Tetragonal W2Mo2SiGe7 from first principles

This crystal was modelled from WMoGe4 (P4/mmm; itself a constructed crystal) by replacing 12.5% of the Ge by Si in an ordered pattern.

Structure relaxed by r2SCAN in our DFT code. Relaxed separately: the hybrid HSE06 (our DFT code) and PBEsol (our DFT code).

Computing times, on virtual CPUs of a shared AMD EPYC server
Method | k-points | One run
r2SCAN (our DFT code) | 7×7×7 | 88 s on 1 CPU
PBEsol (our DFT code) | 7×7×7 | 76 s on 1 CPU
r2SCAN+rVV10 (VASP) | 7×7×7 | not given
HSE06 (our DFT code) | 7×7×7 | 76 s on 12 CPUs
One run is the wall time to compute the 12-atom cell from scratch, at fixed geometry with those k-points, plus any analysis of its bands, orbitals and charges, which differs between methods.

HSE06 tends to make a metal's bands too wide and its moments too large, so a GGA is often nearer to measurement. The density of states is a broadened average over interpolated bands, and can be 20% or more from the value at the Fermi level itself.

{"space_group": "I4mm (No. 107)", "abc_angstrom": [4.679, 4.679, 16.268], "angles": [90, 90, 90], "sites": [["Si", "2a", 0, 0, 0.1695], ["Ge", "2a", 0, 0, 0.6683], ["Ge", "2a", 0, 0, 0.329], ["Ge", "2a", 0, 0, 0.8307], ["Ge", "4b", 0, 0.5, 0.0827], ["Ge", "4b", 0, 0.5, 0.4192], ["Mo", "4b", 0, 0.5, 0.2484], ["W", "2a", 0, 0, 0.0022], ["W", "2a", 0, 0, 0.4995]]}

Formation energy (eV/atom): r2SCAN gives −0.024, HSE06 gives −0.102, PBEsol gives −0.175
Volume per atom (Å³): r2SCAN gives 14.84, HSE06 gives 14.69, PBEsol gives 14.68
Bulk modulus (GPa): PBEsol gives 190
Density of states within 0.4 eV of E_F (states/eV per atom): r2SCAN gives 0.20, HSE06 gives 0.12, PBEsol gives 0.24
Shear modulus (GPa): PBEsol gives 151
Debye temperature from elasticity (K): PBEsol gives 513

It has no band gap in r2SCAN, and the states at the Fermi level are mainly W d and Mo d. It has none in HSE06 either.

At 0 K, r2SCAN finds no imaginary vibration at the zone centre. Its r2SCAN energy of mixing from WMoGe4 and WMoSi4 in the P4/mmm structure is +13 meV/atom.